Relaxed point defects in RuSSe (P213)

Each is one defect in a periodic cell, named by the atoms that it adds and removes. Nearby atoms may have rearranged, and its site needn't be the most stable one. Unless it was free, the lattice is the bulk crystal's, which may come from another functional.

One Ru vacancy (Ru15S16Se16, charge +2, atomic moments summing to 1.8 μB), loosely relaxed in r2SCAN:
47
Lattice="5.8035 -5.8035 -5.8035 5.8035 5.8035 -5.8035 5.8035 -5.8035 5.8035" pbc="T T T"
Se 12.273 -0.72 -9.392
Ru 8.758 0.057 -8.754
Ru 11.658 -2.948 -8.654
Se 9.385 -2.218 -8.024
Se 13.837 -5.112 -6.471
S 12.272 -2.226 -6.454
Se 8.035 0.653 -6.466
S 6.56 3.437 -6.502
Ru 11.574 -0.052 -5.854
Ru 8.642 -2.876 -5.761
S 14.997 -6.526 -5.057
Se 10.931 -3.594 -5.123
S 9.384 -0.678 -5.141
Se 5.158 2.246 -5.126
Se 12.255 -6.47 -3.575
S 8.036 -3.586 -3.573
S 13.85 -3.563 -3.563
Se 6.481 -0.699 -3.592
Se 12.276 -0.672 -3.575
S 8.056 2.231 -3.564
Ru 8.721 -5.757 -2.967
Ru 5.846 -2.965 -2.88
Ru 8.768 0.055 -2.948
Ru 11.656 -2.942 -2.825
Se 9.369 -8.009 -2.225
S 5.168 -5.147 -2.24
S 10.929 -5.128 -2.239
Se 3.589 -2.216 -2.238
Se 9.388 -2.202 -2.223
S 5.152 0.661 -2.246
S 12.242 -8.074 -0.651
Se 8.029 -5.12 -0.689
S 6.465 -2.224 -0.686
Se 2.267 0.697 -0.728
Ru 5.757 -0.046 -0.059
Ru 11.564 -5.863 -0.049
Ru 2.876 -2.855 0.038
Ru 8.669 -8.658 0.056
Ru 8.679 -2.832 0.055
S 9.367 -6.469 0.647
Se 5.146 -3.59 0.648
S 3.562 -0.67 0.644
Se 10.908 -9.394 0.674
S 8.048 -3.571 2.24
Ru 8.743 -5.755 2.852
Ru 5.839 -2.944 2.936
S 5.117 -5.058 3.468

One Ru vacancy (Ru15S16Se16, charge +4, atomic moments summing to 1.8 μB), loosely relaxed in r2SCAN:
47
Lattice="5.8035 -5.8035 -5.8035 5.8035 5.8035 -5.8035 5.8035 -5.8035 5.8035" pbc="T T T"
Se 12.293 -0.728 -9.346
Ru 8.751 0.06 -8.751
Se 9.376 -2.219 -8.025
Se 13.833 -5.124 -6.467
S 6.454 -2.25 -6.455
Se 8.039 0.641 -6.454
S 6.585 3.363 -6.533
S 12.27 -2.227 -6.449
Ru 11.577 -0.057 -5.865
Ru 8.631 -2.881 -5.765
Se 10.935 -3.595 -5.126
S 9.386 -0.683 -5.141
Se 5.137 2.236 -5.123
S 14.995 -6.533 -5.049
Se 12.25 -6.47 -3.573
S 8.052 -3.581 -3.569
S 13.856 -3.565 -3.565
Se 6.481 -0.691 -3.591
S 8.052 2.234 -3.555
Ru 8.716 -5.758 -2.977
Ru 5.856 -2.977 -2.875
Ru 8.778 0.053 -2.939
Ru 5.848 2.855 -2.863
Ru 11.665 -2.934 -2.814
Se 9.369 -8.013 -2.231
S 5.159 -5.147 -2.246
S 10.924 -5.136 -2.237
Se 3.588 -2.211 -2.235
Se 9.389 -2.205 -2.219
S 5.159 0.66 -2.246
Se 8.033 -5.118 -0.688
S 6.453 -2.209 -0.679
Se 2.273 0.699 -0.735
Ru 5.754 -0.042 -0.057
Ru 8.676 -8.673 0.046
Ru 11.559 -5.865 -0.049
Ru 2.866 -2.837 0.05
Ru 8.672 -2.829 0.051
S 9.363 -6.464 0.641
Se 5.147 -3.592 0.635
Se 10.889 -9.321 0.713
S 3.57 -0.666 0.653
Se 6.487 -6.475 2.218
S 8.053 -3.569 2.237
Ru 8.746 -5.75 2.852
Ru 5.84 -2.956 2.95
S 5.09 -5.041 3.392

One Ru vacancy (Ru15S16Se16, charge -2), loosely relaxed in r2SCAN:
47
Lattice="5.8035 -5.8035 -5.8035 5.8035 5.8035 -5.8035 5.8035 -5.8035 5.8035" pbc="T T T"
Se 12.272 -0.7 -9.419
Ru 11.656 -2.946 -8.644
Se 9.382 -2.207 -8.022
Se 13.858 -5.126 -6.458
S 12.276 -2.224 -6.47
Se 8.033 0.683 -6.48
S 6.496 3.536 -6.47
Ru 11.568 -0.051 -5.859
Ru 8.689 -2.873 -5.757
Ru 8.671 2.927 -5.764
S 15.133 -6.485 -5.111
Se 10.931 -3.598 -5.129
S 9.37 -0.681 -5.14
Se 5.156 2.235 -5.144
Se 12.277 -6.492 -3.583
S 8.037 -3.588 -3.578
S 13.843 -3.577 -3.57
Se 6.48 -0.701 -3.588
Se 12.263 -0.67 -3.561
S 8.038 2.22 -3.569
Ru 8.748 0.05 -2.968
Ru 8.731 -5.758 -2.94
Ru 14.525 -5.758 -2.947
Ru 11.648 -2.971 -2.852
Ru 5.842 -2.942 -2.868
Ru 2.953 0.056 -2.945
S 5.162 -5.157 -2.263
Se 9.387 -8.008 -2.227
S 10.939 -5.129 -2.239
Se 3.584 -2.213 -2.223
Se 9.387 -2.202 -2.218
S 5.139 0.674 -2.245
Se 8.028 -5.116 -0.685
S 6.476 -2.23 -0.671
Se 2.202 0.683 -0.688
S 12.244 -8.058 -0.648
Ru 5.766 -0.052 -0.057
Ru 11.567 -5.856 -0.049
Ru 8.65 -2.849 0.044
Ru 8.677 -8.645 0.054
S 3.548 -0.659 0.63
Se 10.929 -9.428 0.658
S 9.374 -6.476 0.666
Se 5.133 -3.596 0.667
S 8.041 -3.579 2.229
Ru 5.841 -2.948 2.92
S 5.139 -5.105 3.524

One Ru vacancy (Ru15S16Se16, charge +3, atomic moments summing to 0.9 μB), loosely relaxed in r2SCAN:
47
Lattice="5.8035 -5.8035 -5.8035 5.8035 5.8035 -5.8035 5.8035 -5.8035 5.8035" pbc="T T T"
Se 12.284 -0.717 -9.37
Ru 11.655 -2.942 -8.664
Se 9.379 -2.22 -8.025
Se 13.829 -5.11 -6.466
S 12.271 -2.228 -6.451
Se 8.041 0.643 -6.46
S 6.576 3.395 -6.521
Ru 11.575 -0.053 -5.858
Ru 8.626 -2.887 -5.765
S 14.999 -6.53 -5.053
Se 10.93 -3.594 -5.125
S 9.385 -0.686 -5.138
Se 5.151 2.246 -5.13
Se 12.25 -6.471 -3.574
S 8.036 -3.583 -3.571
S 13.854 -3.562 -3.562
Se 6.481 -0.693 -3.593
S 8.055 2.234 -3.556
Ru 8.721 -5.757 -2.972
Ru 14.557 -5.748 -2.955
Ru 5.845 -2.965 -2.877
Ru 8.782 0.059 -2.932
Ru 11.658 -2.936 -2.827
Se 9.366 -8.008 -2.221
S 5.16 -5.139 -2.235
S 10.932 -5.131 -2.237
Se 3.589 -2.211 -2.237
Se 9.39 -2.205 -2.221
S 5.158 0.666 -2.248
Se 8.03 -5.117 -0.687
S 6.46 -2.218 -0.687
Se 2.27 0.684 -0.735
S 12.242 -8.064 -0.646
Ru 11.563 -5.863 -0.052
Ru 5.749 -0.042 -0.061
Ru 2.877 -2.851 0.048
Ru 8.67 -8.663 0.055
Ru 8.678 -2.827 0.053
S 9.368 -6.471 0.642
Se 5.149 -3.589 0.639
Se 10.905 -9.39 0.681
S 3.565 -0.68 0.658
Se 6.483 -6.479 2.222
S 8.049 -3.565 2.239
Ru 8.745 -5.748 2.85
Ru 5.832 -2.948 2.941
S 5.112 -5.039 3.435

One Ru vacancy (Ru15S16Se16, charge +1, atomic moments summing to 0.9 μB), loosely relaxed in r2SCAN:
47
Lattice="5.8035 -5.8035 -5.8035 5.8035 5.8035 -5.8035 5.8035 -5.8035 5.8035" pbc="T T T"
Se 12.28 -0.712 -9.394
Ru 11.653 -2.947 -8.657
Se 9.378 -2.212 -8.027
Se 13.84 -5.119 -6.471
S 12.275 -2.225 -6.459
Se 8.038 0.662 -6.471
S 6.543 3.446 -6.503
Ru 11.573 -0.052 -5.856
Ru 8.659 -2.874 -5.765
S 15.086 -6.494 -5.095
Se 10.935 -3.595 -5.128
S 9.377 -0.676 -5.138
Se 5.147 2.246 -5.133
Se 12.269 -6.478 -3.578
S 8.041 -3.587 -3.579
S 13.85 -3.569 -3.567
Se 6.478 -0.701 -3.59
S 8.048 2.228 -3.562
Ru 8.729 -5.757 -2.96
Ru 14.539 -5.749 -2.95
Ru 5.845 -2.967 -2.878
Ru 2.944 0.05 -2.941
Ru 8.758 0.055 -2.95
Ru 11.651 -2.94 -2.832
Se 9.375 -8.008 -2.227
S 5.158 -5.156 -2.247
S 10.935 -5.129 -2.24
Se 3.585 -2.215 -2.231
Se 9.382 -2.203 -2.219
S 5.146 0.664 -2.245
Se 8.029 -5.119 -0.688
S 6.466 -2.224 -0.681
Se 2.227 0.686 -0.698
S 12.252 -8.077 -0.65
Ru 5.765 -0.048 -0.055
Ru 11.563 -5.867 -0.049
Ru 2.866 -2.855 0.045
Ru 8.671 -8.656 0.051
Ru 8.67 -2.84 0.053
S 3.569 -0.663 0.646
Se 10.912 -9.391 0.673
S 9.363 -6.472 0.656
Se 5.139 -3.594 0.652
Se 6.472 -6.47 2.23
S 8.048 -3.575 2.239
Ru 5.839 -2.946 2.936
S 5.112 -5.071 3.482

One Ru vacancy (Ru15S16Se16, charge +5, atomic moments summing to 0.9 μB), loosely relaxed in r2SCAN:
47
Lattice="5.8035 -5.8035 -5.8035 5.8035 5.8035 -5.8035 5.8035 -5.8035 5.8035" pbc="T T T"
Se 12.293 -0.728 -9.327
Se 9.386 -2.228 -8.018
Se 13.83 -5.102 -6.479
Se 8.038 0.631 -6.455
S 6.599 3.351 -6.542
S 6.454 -2.256 -6.45
S 12.267 -2.23 -6.447
Ru 11.576 -0.055 -5.865
Ru 8.633 -2.883 -5.757
Ru 14.468 -2.87 -5.753
Se 10.936 -3.598 -5.125
S 9.389 -0.686 -5.145
Se 5.154 2.229 -5.124
S 14.913 -6.55 -5.014
Se 12.23 -6.475 -3.57
S 8.045 -3.579 -3.567
S 13.855 -3.565 -3.565
Se 6.481 -0.689 -3.593
S 8.062 2.241 -3.565
Ru 8.709 -5.755 -2.983
Ru 14.568 -5.76 -2.963
Ru 5.848 -2.974 -2.879
Ru 8.779 0.058 -2.94
Ru 5.859 2.863 -2.869
Ru 11.669 -2.942 -2.812
Se 9.366 -8.014 -2.228
S 5.154 -5.13 -2.228
S 10.923 -5.138 -2.235
Se 3.589 -2.206 -2.246
Se 9.393 -2.203 -2.23
S 5.162 0.662 -2.248
Se 8.035 -5.113 -0.684
S 6.455 -2.219 -0.691
Se 2.284 0.698 -0.737
Ru 11.561 -5.869 -0.052
Ru 5.752 -0.044 -0.063
Ru 2.876 -2.836 0.036
Ru 8.698 -2.795 0.069
S 9.364 -6.454 0.639
Se 5.155 -3.591 0.635
S 3.568 -0.673 0.648
Se 10.879 -9.323 0.71
Se 6.488 -6.48 2.221
S 8.06 -3.567 2.246
Ru 8.745 -5.744 2.85
Ru 5.842 -2.959 2.96
S 5.091 -5.04 3.38

One Ru vacancy (Ru15S16Se16, charge -1, atomic moments summing to 0.9 μB), loosely relaxed in r2SCAN:
47
Lattice="5.8035 -5.8035 -5.8035 5.8035 5.8035 -5.8035 5.8035 -5.8035 5.8035" pbc="T T T"
Se 12.274 -0.708 -9.41
Ru 11.656 -2.953 -8.648
S 10.966 0.64 -8.061
Se 9.383 -2.211 -8.022
Se 13.851 -5.13 -6.462
S 12.277 -2.225 -6.466
Se 8.037 0.674 -6.478
S 6.518 3.493 -6.481
Ru 11.574 -0.053 -5.856
Ru 8.676 -2.868 -5.757
S 15.122 -6.484 -5.113
Se 10.931 -3.596 -5.128
S 9.375 -0.674 -5.138
Se 5.145 2.242 -5.135
Se 12.276 -6.483 -3.581
S 8.04 -3.59 -3.576
S 13.845 -3.576 -3.566
Se 6.481 -0.703 -3.589
Se 12.264 -0.66 -3.562
S 8.045 2.221 -3.568
Ru 8.749 0.051 -2.965
Ru 8.732 -5.758 -2.947
Ru 14.529 -5.757 -2.946
Ru 5.841 -2.957 -2.879
Ru 2.951 0.059 -2.947
Ru 11.648 -2.952 -2.841
Se 9.381 -8.008 -2.226
S 10.935 -5.125 -2.24
Se 3.583 -2.209 -2.229
Se 9.383 -2.199 -2.218
S 5.14 0.666 -2.243
S 12.249 -8.069 -0.657
Se 8.031 -5.12 -0.688
S 6.469 -2.226 -0.678
Se 2.212 0.684 -0.689
Ru 11.566 -5.859 -0.05
Ru 5.767 -0.049 -0.054
Ru 2.868 -2.864 0.041
Ru 8.65 -2.85 0.045
Ru 8.672 -8.654 0.055
S 3.559 -0.657 0.634
Se 10.922 -9.41 0.662
S 9.369 -6.477 0.663
Se 5.135 -3.598 0.66
S 8.041 -3.573 2.232
Ru 5.838 -2.941 2.921
S 5.13 -5.094 3.52

One Se vacancy (Ru16S16Se15, charge +2), loosely relaxed in r2SCAN:
47
Lattice="5.8035 -5.8035 -5.8035 5.8035 5.8035 -5.8035 5.8035 -5.8035 5.8035" pbc="T T T"
Se 12.273 -0.703 -9.393
Se 9.393 -2.207 -8.026
Se 13.812 -5.101 -6.496
S 6.468 -2.238 -6.46
S 12.269 -2.229 -6.48
Se 8.021 0.678 -6.489
Ru 11.566 -0.058 -5.867
Ru 8.663 -2.863 -5.658
Ru 8.665 2.939 -5.731
Se 10.958 -3.613 -5.129
S 9.383 -0.651 -5.143
Se 5.123 2.184 -5.114
Se 12.282 -6.51 -3.592
S 7.972 -3.639 -3.636
S 13.819 -3.58 -3.573
Se 6.485 -0.664 -3.601
Se 12.293 -0.704 -3.606
S 8.038 2.216 -3.563
Ru 14.534 -5.733 -2.96
Ru 8.708 0.132 -2.986
Ru 8.746 -5.663 -2.95
Ru 5.942 -2.961 -2.864
Ru 11.729 -2.986 -2.894
Ru 5.861 2.843 -2.851
S 10.93 0.644 -2.251
Se 9.403 -8.008 -2.21
S 5.148 -5.132 -2.246
S 10.969 -5.131 -2.231
Se 3.581 -2.212 -2.211
S 5.132 0.663 -2.239
Se 8.018 -5.117 -0.653
S 12.247 -2.245 -0.676
Se 2.221 0.681 -0.692
S 6.472 -2.223 -0.646
Ru 11.563 -5.873 -0.054
Ru 5.755 -0.056 -0.062
Ru 11.554 -0.065 -0.066
Ru 8.661 -8.657 0.067
Ru 8.643 -2.897 0.13
S 9.361 -0.691 0.625
Se 10.916 -9.409 0.667
S 9.372 -6.49 0.659
Se 5.123 -3.603 0.665
S 3.565 -0.67 0.66
S 8.05 -3.588 2.212
Ru 8.746 -5.742 2.844
Ru 5.871 -2.957 2.936

One Se vacancy (Ru16S16Se15, charge -2), loosely relaxed in r2SCAN:
47
Lattice="5.8035 -5.8035 -5.8035 5.8035 5.8035 -5.8035 5.8035 -5.8035 5.8035" pbc="T T T"
Se 9.392 -2.205 -8.019
Se 8.015 -5.101 -6.485
S 6.481 -2.239 -6.472
S 12.275 -2.238 -6.487
Se 8.023 0.688 -6.487
Ru 11.573 -0.065 -5.863
Ru 8.661 -2.858 -5.771
Ru 14.467 -2.875 -5.755
Se 5.13 -3.612 -5.109
Se 10.922 -3.602 -5.128
S 9.388 -0.713 -5.094
Se 6.496 -6.491 -3.594
Se 12.275 -6.503 -3.586
S 13.798 -3.584 -3.571
Se 6.484 -0.702 -3.595
Se 12.277 -0.716 -3.599
S 8.039 2.194 -3.574
S 8.143 -3.477 -3.477
Ru 14.538 -5.752 -2.957
Ru 8.717 0.072 -2.967
Ru 8.752 -5.775 -2.946
Ru 5.834 -2.95 -2.859
Ru 11.671 -2.966 -2.885
Ru 5.849 2.851 -2.873
Se 9.406 -8.003 -2.206
S 5.133 -5.117 -2.239
S 10.911 -5.079 -2.22
Se 3.59 -2.203 -2.218
S 5.126 0.678 -2.244
S 10.917 0.65 -2.239
Se 8.022 -5.117 -0.693
S 6.518 -2.214 -0.7
S 12.276 -2.227 -0.687
Se 8.022 0.672 -0.702
Ru 11.562 -0.062 -0.054
Ru 5.764 -0.048 -0.056
Ru 11.564 -5.867 -0.047
Ru 2.869 -2.855 0.047
Ru 8.652 -2.884 0.062
S 9.368 -6.5 0.663
Se 5.123 -3.608 0.683
Se 10.911 -3.61 0.657
S 3.569 -0.681 0.677
S 9.375 -0.705 0.666
S 8.045 -3.578 2.185
Ru 8.731 -5.751 2.844
Ru 5.849 -2.968 2.946

One Se vacancy (Ru16S16Se15, charge +1, atomic moments summing to 0.9 μB), loosely relaxed in r2SCAN:
47
Lattice="5.8035 -5.8035 -5.8035 5.8035 5.8035 -5.8035 5.8035 -5.8035 5.8035" pbc="T T T"
Se 12.289 -0.691 -9.393
Se 9.395 -2.206 -8.027
Se 8.023 -5.109 -6.485
Se 13.811 -5.106 -6.498
S 6.478 -2.239 -6.462
S 12.273 -2.23 -6.483
Se 8.022 0.681 -6.491
Ru 11.566 -0.056 -5.866
Ru 8.675 -2.845 -5.715
Ru 8.663 2.938 -5.737
Se 5.126 -3.606 -5.124
Se 10.949 -3.608 -5.139
S 9.376 -0.66 -5.143
Se 5.12 2.184 -5.118
Se 12.282 -6.512 -3.591
S 8.054 -3.562 -3.557
S 13.811 -3.58 -3.574
Se 6.474 -0.675 -3.597
Se 12.292 -0.707 -3.608
S 8.039 2.208 -3.565
Ru 14.537 -5.737 -2.964
Ru 8.701 0.118 -2.986
Ru 8.761 -5.721 -2.939
Ru 11.713 -2.986 -2.9
Ru 5.885 -2.947 -2.85
Ru 5.858 2.844 -2.856
Se 9.404 -8.013 -2.207
S 5.146 -5.123 -2.248
S 10.962 -5.134 -2.237
Se 3.577 -2.209 -2.213
S 10.926 0.639 -2.249
S 5.13 0.667 -2.238
Se 8.02 -5.127 -0.663
S 6.468 -2.229 -0.655
S 12.245 -2.241 -0.68
Ru 11.566 -5.868 -0.053
Ru 5.755 -0.057 -0.057
Ru 11.557 -0.064 -0.062
Ru 8.664 -8.662 0.065
Ru 8.639 -2.904 0.115
S 9.362 -0.696 0.625
S 9.372 -6.492 0.66
Se 5.122 -3.604 0.667
S 3.561 -0.673 0.67
S 8.049 -3.587 2.204
Ru 8.743 -5.742 2.844
Ru 5.865 -2.962 2.939

One Se vacancy (Ru16S16Se15, charge -1, atomic moments summing to 0.7 μB), loosely relaxed in r2SCAN:
47
Lattice="5.8035 -5.8035 -5.8035 5.8035 5.8035 -5.8035 5.8035 -5.8035 5.8035" pbc="T T T"
Se 9.389 -2.209 -8.027
Se 8.02 -5.096 -6.477
S 6.482 -2.243 -6.466
S 12.276 -2.238 -6.486
Se 8.024 0.684 -6.489
Ru 11.57 -0.061 -5.866
Ru 8.672 -2.84 -5.765
Ru 8.661 2.943 -5.751
Ru 14.468 -2.868 -5.749
Se 5.135 -3.608 -5.108
Se 10.927 -3.604 -5.139
S 9.377 -0.69 -5.124
Se 6.498 -6.486 -3.592
Se 12.277 -6.508 -3.587
S 13.795 -3.58 -3.569
Se 6.474 -0.698 -3.591
Se 12.278 -0.71 -3.602
S 8.042 2.189 -3.569
S 8.178 -3.444 -3.437
Ru 14.537 -5.749 -2.964
Ru 8.712 0.072 -2.971
Ru 8.765 -5.768 -2.939
Ru 11.668 -2.973 -2.895
Ru 5.853 2.847 -2.869
Ru 5.836 -2.945 -2.843
Se 9.401 -8.01 -2.21
S 5.139 -5.119 -2.248
S 10.935 -5.116 -2.234
Se 3.58 -2.209 -2.221
S 10.92 0.643 -2.244
S 5.128 0.673 -2.245
Se 8.024 -5.125 -0.686
S 6.484 -2.228 -0.678
S 12.254 -2.233 -0.686
Se 8.019 0.678 -0.696
Ru 11.566 -5.869 -0.051
Ru 5.76 -0.054 -0.057
Ru 11.563 -0.061 -0.058
Ru 8.65 -2.893 0.064
S 9.369 -0.701 0.643
S 9.366 -6.495 0.664
Se 5.121 -3.605 0.671
Se 10.92 -3.613 0.665
S 3.563 -0.679 0.677
S 8.048 -3.578 2.185
Ru 8.733 -5.748 2.846
Ru 5.851 -2.968 2.94

One S vacancy (Ru16S15Se16, charge +2), loosely relaxed in r2SCAN:
47
Lattice="5.8035 -5.8035 -5.8035 5.8035 5.8035 -5.8035 5.8035 -5.8035 5.8035" pbc="T T T"
Se 9.387 -2.2 -8.028
S 10.925 0.68 -8.019
S 12.273 -2.227 -6.463
Se 8.023 0.704 -6.484
S 6.467 3.577 -6.46
Se 8.03 -5.095 -6.446
Ru 11.57 -0.052 -5.856
Ru 8.674 -2.783 -5.839
Se 10.908 -3.597 -5.156
S 9.388 -0.663 -5.185
Se 5.158 -3.593 -5.116
Se 6.5 -6.465 -3.584
Se 12.293 -6.497 -3.593
S 13.84 -3.578 -3.582
Se 6.452 -0.714 -3.589
Se 12.28 -0.699 -3.585
S 8.017 2.217 -3.581
Ru 14.546 -5.761 -2.95
Ru 8.741 -0.031 -2.966
Ru 8.817 -5.844 -2.935
Ru 11.563 -2.969 -2.863
Ru 2.956 0.038 -2.948
Ru 5.823 2.847 -2.852
Ru 5.762 -2.941 -2.79
Se 9.383 -8.03 -2.219
S 10.954 -5.183 -2.226
Se 3.581 -2.202 -2.216
Se 9.416 -2.181 -2.192
S 5.14 0.682 -2.239
S 12.275 -8.008 -0.689
Se 8.028 -5.141 -0.699
S 6.426 -2.215 -0.656
Se 8.03 0.684 -0.683
Ru 11.572 -5.855 -0.055
Ru 5.767 -0.053 -0.051
Ru 8.663 -8.65 0.033
Ru 2.858 -2.854 0.035
Ru 8.651 -2.857 -0.027
Ru 11.581 -0.041 -0.046
S 9.377 -6.475 0.663
Se 5.123 -3.602 0.686
Se 10.926 -3.595 0.667
S 3.594 -0.698 0.669
S 9.369 -0.664 0.665
S 8.029 -3.582 2.229
Ru 5.838 -2.958 2.938
S 5.152 -5.135 3.559

One S vacancy (Ru16S15Se16, charge +1, atomic moments summing to 0.9 μB), loosely relaxed in r2SCAN:
47
Lattice="5.8035 -5.8035 -5.8035 5.8035 5.8035 -5.8035 5.8035 -5.8035 5.8035" pbc="T T T"
Se 9.387 -2.203 -8.016
S 12.279 -2.227 -6.467
Se 8.023 0.706 -6.487
Se 8.029 -5.089 -6.444
Ru 11.572 -0.054 -5.856
Ru 8.682 -2.778 -5.814
S 9.386 -0.651 -5.176
Se 5.161 -3.596 -5.111
Se 10.92 -3.593 -5.146
Se 6.505 -6.46 -3.586
Se 12.298 -6.501 -3.593
S 13.845 -3.577 -3.579
Se 6.46 -0.704 -3.586
Se 12.276 -0.705 -3.58
S 8.021 2.22 -3.581
Ru 8.725 0.014 -2.977
Ru 8.819 -5.819 -2.932
Ru 14.55 -5.759 -2.949
Ru 11.608 -2.979 -2.872
Ru 2.95 0.042 -2.941
Ru 5.83 2.852 -2.856
Ru 5.784 -2.934 -2.787
Se 9.308 -2.287 -2.302
Se 9.384 -8.015 -2.22
S 10.966 -5.171 -2.229
S 5.128 -5.121 -2.216
Se 3.591 -2.204 -2.217
S 5.137 0.686 -2.239
S 10.934 0.657 -2.242
S 12.279 -8.009 -0.682
Se 8.032 -5.132 -0.69
S 12.26 -2.227 -0.673
Se 8.035 0.682 -0.693
S 6.435 -2.217 -0.646
Ru 11.57 -5.856 -0.053
Ru 5.767 -0.05 -0.052
Ru 11.575 -0.048 -0.05
Ru 8.67 -8.654 0.037
Ru 2.859 -2.852 0.04
Ru 8.641 -2.87 0.017
S 9.376 -6.479 0.667
Se 5.121 -3.602 0.69
Se 10.918 -3.592 0.665
S 3.592 -0.69 0.672
S 9.37 -0.683 0.653
S 8.033 -3.579 2.233
Ru 5.84 -2.957 2.944

One S vacancy (Ru16S15Se16, charge -1, atomic moments summing to 0.8 μB), loosely relaxed in r2SCAN:
47
Lattice="5.8035 -5.8035 -5.8035 5.8035 5.8035 -5.8035 5.8035 -5.8035 5.8035" pbc="T T T"
Ru 8.757 0.045 -8.754
Ru 11.645 -2.942 -8.659
Se 9.385 -2.211 -8.002
Se 8.026 -5.086 -6.463
S 6.481 -2.212 -6.47
S 12.281 -2.226 -6.47
Se 8.029 0.708 -6.489
Ru 11.567 -0.049 -5.852
Ru 8.679 -2.794 -5.785
S 9.379 -0.658 -5.151
Se 5.148 -3.599 -5.106
Se 10.901 -3.603 -5.113
Se 6.509 -6.467 -3.587
Se 12.3 -6.507 -3.586
S 13.839 -3.58 -3.575
Se 6.49 -0.721 -3.593
Se 12.279 -0.709 -3.579
S 8.024 2.218 -3.584
Ru 8.726 0.058 -2.973
Ru 8.802 -5.79 -2.943
Ru 11.654 -2.973 -2.869
Ru 2.946 0.048 -2.944
Ru 5.81 -2.939 -2.798
Se 9.209 -2.38 -2.398
Se 9.383 -7.999 -2.218
S 5.137 -5.12 -2.222
S 10.961 -5.144 -2.234
Se 3.603 -2.206 -2.223
S 5.143 0.683 -2.24
S 10.921 0.652 -2.237
Se 8.023 -5.099 -0.709
S 6.459 -2.223 -0.65
S 12.257 -2.224 -0.689
Se 8.033 0.683 -0.696
Ru 11.572 -5.852 -0.054
Ru 8.67 -8.658 0.044
Ru 2.862 -2.841 0.045
Ru 5.766 -0.054 -0.048
Ru 11.573 -0.048 -0.049
Ru 8.654 -2.868 0.056
S 9.376 -0.698 0.649
S 9.374 -6.478 0.666
Se 5.121 -3.596 0.692
Se 10.918 -3.587 0.67
S 3.582 -0.676 0.675
S 8.036 -3.581 2.228
Ru 5.836 -2.959 2.956

One interstitial Ru atom (Ru17S16Se16, charge +2), loosely relaxed in r2SCAN:
49
Lattice="5.8035 -5.8035 -5.8035 5.8035 5.8035 -5.8035 5.8035 -5.8035 5.8035" pbc="T T T"
Ru 11.663 -2.928 -8.662
Se 9.392 -2.198 -8.026
S 12.411 -2.041 -6.641
Se 7.95 0.753 -6.566
Se 8.023 -5.121 -6.484
Se 13.83 -5.092 -6.489
S 6.464 3.582 -6.419
Ru 8.644 -2.868 -5.726
S 9.257 -0.581 -5.168
S 15.18 -6.448 -5.147
Se 10.674 -4.063 -4.888
Ru 11.017 -1.858 -4.918
Se 6.483 -6.473 -3.636
Se 12.318 -6.535 -3.599
S 7.994 -3.561 -3.551
S 13.863 -3.579 -3.586
Se 6.481 -0.66 -3.598
S 8.046 2.239 -3.583
Ru 8.756 -5.752 -2.976
Ru 14.56 -5.738 -2.974
Ru 8.752 0.068 -2.967
Ru 5.847 -2.925 -2.896
Ru 2.976 0.073 -2.939
Ru 11.622 -3.032 -2.752
Se 9.406 -8.011 -2.26
S 5.15 -5.046 -2.336
S 10.919 -5.212 -2.2
Se 3.588 -2.201 -2.238
Se 9.358 -2.2 -2.189
S 5.173 0.694 -2.237
S 12.268 -8.031 -0.7
Se 8.095 -5.027 -0.742
S 6.496 -2.224 -0.71
Ru 5.841 -5.615 -0.3
Ru 11.541 -5.849 -0.071
Ru 5.787 -0.117 -0.077
Ru 11.556 -0.034 -0.061
Ru 8.672 -8.618 0.018
Ru 2.847 -2.844 0.025
Ru 8.684 -2.826 0.047
Se 5.111 -3.557 0.634
S 3.541 -0.752 0.639
Se 10.925 -9.383 0.653
S 9.361 -6.47 0.663
Se 10.914 -3.597 0.687
S 8.068 -3.564 2.232
Se 6.587 -6.53 2.458
Ru 5.862 -2.964 2.921
S 5.122 -5.106 3.566

One interstitial Ru atom (Ru17S16Se16, charge +4), loosely relaxed in r2SCAN:
49
Lattice="5.8035 -5.8035 -5.8035 5.8035 5.8035 -5.8035 5.8035 -5.8035 5.8035" pbc="T T T"
Se 12.274 -0.695 -9.387
S 10.929 0.648 -8.053
Se 9.389 -2.204 -8.049
Se 7.793 0.962 -6.721
S 6.576 -2.517 -6.561
Se 13.845 -5.096 -6.469
S 12.295 -2.24 -6.492
Ru 11.56 -0.071 -5.86
Ru 8.741 -2.928 -5.731
Ru 7.444 -0.845 -5.28
Se 5.118 -3.617 -5.097
Se 11.016 -3.627 -5.124
S 9.641 -0.852 -5.008
Se 12.3 -6.522 -3.599
S 13.863 -3.545 -3.607
S 8.042 2.221 -3.568
S 8.057 -3.624 -3.536
Se 6.477 -0.726 -3.215
Ru 8.746 -5.766 -2.967
Ru 14.52 -5.733 -2.988
Ru 8.764 -0.004 -2.952
Ru 11.664 -2.944 -2.875
Ru 2.942 0.056 -2.938
Ru 5.843 2.845 -2.856
Ru 5.839 -2.979 -2.821
S 10.868 -5.065 -2.391
Se 9.384 -8.035 -2.24
Se 3.576 -2.209 -2.216
Se 9.393 -2.241 -2.193
S 5.071 0.745 -2.184
Se 8.007 -5.096 -0.687
S 12.266 -2.17 -0.677
Se 2.243 0.609 -0.664
S 6.449 -2.272 -0.614
Ru 11.233 -5.575 -0.229
Ru 8.694 -8.638 0.033
Ru 2.847 -2.826 0.041
Ru 5.76 -0.057 -0.033
Ru 11.558 -0.047 -0.044
Ru 8.646 -2.838 0.058
S 9.283 -6.469 0.693
Se 5.088 -3.614 0.672
Se 10.89 -3.461 0.69
S 3.585 -0.68 0.678
S 9.365 -0.663 0.658
Se 6.521 -6.494 2.232
S 8.044 -3.578 2.237
Ru 5.842 -2.98 2.941
S 5.162 -5.147 3.564
